Relaxed surfaces of TmPt4 (Imma)

Miller indices refer to the conventional cell with roughly a = 4.3 Å, b = 5.7 Å, c = 14.0 Å. A slab's termination, or an adsorbate's site, needn't be the most stable one. Unless it was free, the lattice is the bulk crystal's, which may come from another functional.

A (013) slab (48 Pt and 12 Tm atoms), relaxed in r2SCAN:
60
Lattice="8.4614 0 0 2.1154 11.0014 0 0 0 26.0825" pbc="T T F"
Tm 8.587 8.899 8.028
Pt 8.482 0.224 8.125
Tm 4.122 8.693 8.109
Pt 1.875 6.868 8.242
Pt 6.589 6.986 8.27
Pt 8.426 5.179 8.726
Pt 4.23 6.01 8.991
Pt 2.331 4.127 9.178
Pt 6.088 4.127 9.176
Pt 8.435 2.565 9.371
Pt 4.228 2.173 9.502
Pt 6.359 9.39 9.6
Pt 2.165 0.085 9.694
Pt 6.311 0.162 9.703
Pt 2.11 9.32 9.9
Tm 2.08 6.403 10.968
Tm 6.391 6.383 10.952
Pt 4.289 8.381 11.035
Pt 8.401 8.453 11.055
Pt 4.218 4.402 11.241
Pt 8.48 4.448 11.291
Pt 8.478 0.565 11.412
Tm 2.137 2.36 11.437
Pt 4.222 0.35 11.458
Tm 6.323 2.38 11.463
Pt 4.195 10.459 12.729
Pt 8.498 10.533 12.739
Pt 2.096 8.606 12.816
Pt 6.35 8.609 12.828
Pt 4.242 6.563 13.025
Pt 8.45 6.623 13.057
Pt 4.194 2.653 13.343
Pt 2.134 4.58 13.267
Pt 6.342 4.576 13.255
Pt 8.497 2.726 13.354
Pt 6.354 1.834 14.624
Tm 2.093 10.825 14.645
Tm 6.369 10.806 14.62
Pt 2.099 1.619 14.67
Pt 4.212 8.738 14.792
Pt 8.474 8.783 14.842
Pt 4.291 4.733 15.028
Pt 8.403 4.805 15.047
Tm 2.151 6.782 15.114
Tm 6.301 6.802 15.13
Pt 2.121 3.866 16.183
Pt 4.266 2.022 16.379
Pt 8.412 2.099 16.388
Pt 6.333 3.795 16.482
Pt 6.349 0.01 16.581
Pt 4.257 10.62 16.712
Pt 1.9 9.058 16.904
Pt 6.604 9.058 16.906
Pt 8.462 7.176 17.092
Pt 4.266 8.006 17.356
Pt 6.103 6.2 17.813
Pt 2.356 6.318 17.841
Pt 2.095 1.96 17.958
Tm 8.571 4.492 17.973
Tm 4.105 4.286 18.054

A (100) slab (40 Pt and 10 Tm atoms), relaxed in r2SCAN:
50
Lattice="5.6776 0 0 0 13.9287 0 0 0 23.7614" pbc="T T F"
Pt 0.034 2.742 7.6
Pt 2.805 2.742 7.6
Tm 4.258 5.45 7.642
Tm 1.419 8.479 7.642
Pt 2.873 11.187 7.6
Pt 5.643 11.187 7.6
Pt 0 0 7.81
Pt 2.839 0 7.81
Pt 1.419 5.504 7.795
Pt 4.258 8.425 7.795
Tm 4.258 1.515 9.736
Tm 1.419 12.414 9.736
Pt 1.419 1.479 9.753
Pt 0.056 4.237 9.766
Pt 2.783 4.237 9.766
Pt 0 6.964 9.754
Pt 2.839 6.964 9.754
Pt 2.894 9.692 9.766
Pt 5.622 9.692 9.766
Pt 4.258 12.45 9.753
Pt 0 0 11.881
Pt 2.839 0 11.881
Pt 0.074 2.684 11.881
Pt 2.764 2.684 11.881
Pt 1.419 5.482 11.881
Tm 4.258 5.495 11.881
Tm 1.419 8.433 11.881
Pt 4.258 8.446 11.881
Pt 2.913 11.245 11.881
Pt 5.603 11.245 11.881
Pt 1.419 1.479 14.009
Tm 4.258 1.515 14.025
Pt 0.056 4.237 13.995
Pt 2.783 4.237 13.995
Pt 0 6.964 14.008
Pt 2.839 6.964 14.008
Pt 2.894 9.692 13.995
Pt 5.622 9.692 13.995
Tm 1.419 12.414 14.025
Pt 4.258 12.45 14.009
Pt 0 0 15.952
Pt 2.839 0 15.952
Pt 1.419 5.504 15.966
Pt 4.258 8.425 15.966
Tm 4.258 5.45 16.119
Tm 1.419 8.479 16.119
Pt 0.034 2.742 16.161
Pt 2.805 2.742 16.161
Pt 2.873 11.187 16.161
Pt 5.643 11.187 16.161

A (001) slab (16 Pt and 4 Tm atoms), relaxed in r2SCAN:
20
Lattice="4.2307 0 0 0 5.6776 0 0 0 27.6666" pbc="T T F"
Pt 0 2.848 7.702
Pt 0 5.669 7.702
Tm 2.115 1.419 8.894
Pt 2.115 4.258 8.98
Pt 0 2.843 10.367
Pt 0 5.673 10.367
Pt 2.115 1.419 11.818
Tm 2.115 4.258 11.847
Pt 0 0.073 13.054
Pt 0 2.766 13.054
Pt 2.115 0.073 14.612
Pt 2.115 2.766 14.612
Pt 0 1.419 15.849
Tm 0 4.258 15.819
Pt 2.115 2.843 17.299
Pt 2.115 5.673 17.299
Pt 0 4.258 18.686
Tm 0 1.419 18.773
Pt 2.115 2.848 19.964
Pt 2.115 5.669 19.964

A (127) slab (56 Pt and 14 Tm atoms), relaxed in r2SCAN:
70
Lattice="10.1897 0 0 -2.9887 10.7969 0 0 0 26.6537" pbc="T T F"
Pt 5.198 1.784 7.966
Pt 7.796 6.345 8.088
Pt 6.939 3.713 8.325
Tm 0.994 10.142 8.523
Pt 0.066 7.123 8.902
Pt 5.186 7.158 8.922
Pt 3.602 10.691 9.117
Tm -0.73 4.447 9.234
Pt 4.382 4.636 9.244
Pt 3.109 2.307 9.361
Pt 1.612 0.158 9.494
Pt 8.411 1.824 9.713
Pt 2.625 8.111 9.73
Tm 7.636 8.326 10.011
Pt 1.868 5.316 10.137
Pt 6.884 5.377 10.409
Pt 0.781 2.642 10.628
Tm 5.784 2.566 10.641
Pt 5.005 9.176 10.658
Pt 0.178 8.929 10.856
Pt 9.847 0.123 11.21
Pt -0.847 6.361 11.431
Tm 4.35 6.46 11.435
Pt 2.123 10.651 11.353
Pt 3.288 3.602 11.74
Pt 8.42 3.505 11.838
Tm 2.464 0.862 12.074
Pt 1.703 7.167 12.204
Pt 7.469 0.846 12.316
Pt 6.914 7.07 12.507
Tm 0.785 4.543 12.848
Pt -1.586 9.088 12.815
Pt 5.868 4.483 12.906
Pt 3.531 8.999 12.879
Pt -0.175 1.79 13.327
Pt 4.92 1.79 13.327
Pt 0.983 9.894 13.748
Pt 8.437 5.289 13.838
Pt 3.32 5.378 13.775
Tm 6.066 9.835 13.806
Pt -0.062 7.308 14.147
Pt 2.371 2.734 14.338
Pt 5.148 7.21 14.45
Tm 7.376 2.718 14.579
Pt 1.42 0.075 14.815
Pt 3.563 10.775 14.914
Tm 2.501 7.918 15.219
Pt 7.698 8.016 15.223
Pt 4.729 3.727 15.3
Pt -0.007 3.457 15.444
Pt 6.674 5.448 15.798
Pt 9.059 0.939 16.026
Tm 4.056 1.014 16.013
Pt 1.847 5.201 15.996
Pt -0.033 9.001 16.245
Pt 4.983 9.062 16.517
Tm -0.784 6.051 16.643
Pt 1.429 1.757 16.941
Pt 4.227 6.267 16.924
Pt 8.228 3.422 17.16
Pt 6.731 1.274 17.292
Pt 2.47 9.741 17.41
Tm -2.608 9.93 17.419
Pt 3.25 3.687 17.536
Pt 1.665 7.22 17.732
Pt 6.786 7.254 17.752
Tm 5.857 4.235 18.131
Pt -0.088 10.664 18.329
Pt -0.944 8.032 18.566
Pt 4.643 1.797 18.688

A (114) slab (80 Pt and 20 Tm atoms), relaxed in r2SCAN:
100
Lattice="9.8404 0 0 -2.181 13.9921 0 0 0 27.4496" pbc="T T F"
Pt -2.084 13.68 7.979
Pt 0.11 11.889 8.203
Pt 5.211 1.781 8.326
Pt 2.764 2.743 8.333
Pt 1.134 4.844 8.265
Pt 4.097 8.774 8.319
Pt 1.614 9.649 8.315
Tm 5.999 6.714 8.548
Tm 5.006 13.74 8.462
Pt 6.757 11.479 8.999
Pt 7.899 4.635 9.062
Tm 0.136 2.455 9.237
Pt 3.372 6.33 9.271
Tm -0.94 9.536 9.345
Pt 2.413 13.297 9.265
Pt 2.182 0.362 9.396
Pt 0.814 7.28 9.363
Pt 5.267 4.263 9.593
Pt 4.182 11.228 9.609
Pt 7.186 2.142 10.033
Pt 6.071 9.101 10.065
Pt 8.083 7.069 10.434
Pt 9.151 0.072 10.548
Pt 2.652 4.112 10.535
Pt 1.571 11.097 10.481
Pt -0.926 12.061 10.633
Pt 0.152 5.02 10.699
Tm 4.363 1.834 10.914
Tm 3.208 8.789 10.884
Pt 5.197 6.679 11.283
Pt 4.146 13.701 11.286
Tm 7.241 4.606 11.747
Tm 6.178 11.587 11.737
Pt 1.679 1.442 11.785
Pt 0.57 8.4 11.797
Pt 9.044 2.406 11.978
Pt 7.927 9.335 12.004
Pt 2.459 6.353 12.143
Pt 1.367 13.354 12.076
Pt 3.317 11.273 12.523
Pt 4.394 4.286 12.566
Pt 6.414 2.188 13.001
Pt -0.248 6.147 13.003
Pt 5.29 9.166 12.981
Pt -1.311 13.15 12.965
Pt 8.231 0.081 13.147
Pt 7.093 7.049 13.157
Tm 0.48 10.92 13.192
Tm 1.567 3.927 13.263
Pt 3.565 1.835 13.725
Pt 2.474 8.831 13.725
Tm 3.381 13.735 14.186
Pt 8.739 3.589 14.302
Tm 4.469 6.742 14.257
Pt 7.696 10.613 14.292
Pt 0.715 1.482 14.448
Pt 5.196 11.514 14.446
Pt 6.26 4.512 14.484
Pt -0.342 8.496 14.468
Pt 1.631 6.389 14.927
Pt 0.554 13.376 14.884
Pt 2.49 11.309 15.306
Pt 3.581 4.308 15.374
Pt 6.861 8.326 15.446
Pt 7.926 1.264 15.472
Pt 5.45 2.227 15.665
Tm 8.611 6.075 15.713
Pt 4.378 9.261 15.652
Tm 7.548 13.056 15.703
Pt 0.803 3.961 16.163
Pt -0.249 10.982 16.167
Tm 2.766 1.836 16.536
Tm 1.74 8.872 16.565
Pt 5.875 5.601 16.817
Pt 4.796 12.642 16.75
Pt 7.819 3.598 16.902
Pt 2.296 13.55 16.915
Pt 3.377 6.565 16.968
Pt 6.706 10.593 17.016
Pt -0.057 1.528 17.416
Pt -1.123 8.561 17.385
Pt 0.767 6.434 17.84
Pt -0.319 13.399 17.857
Pt 4.947 3.307 18.054
Tm 5.889 8.125 18.105
Pt 4.134 10.382 18.087
Tm 6.993 1.214 18.212
Pt 2.536 4.365 18.185
Pt 1.576 11.332 18.178
Pt 6.89 13.027 18.387
Pt 8.032 6.183 18.45
Tm -1.05 10.948 18.902
Tm -0.057 3.922 18.988
Pt 4.365 0.927 19.116
Pt 1.918 1.889 19.124
Pt 3.335 8.013 19.134
Pt 0.852 8.888 19.13
Pt 4.839 5.773 19.247
Pt 3.815 12.818 19.185
Pt 7.032 3.981 19.471
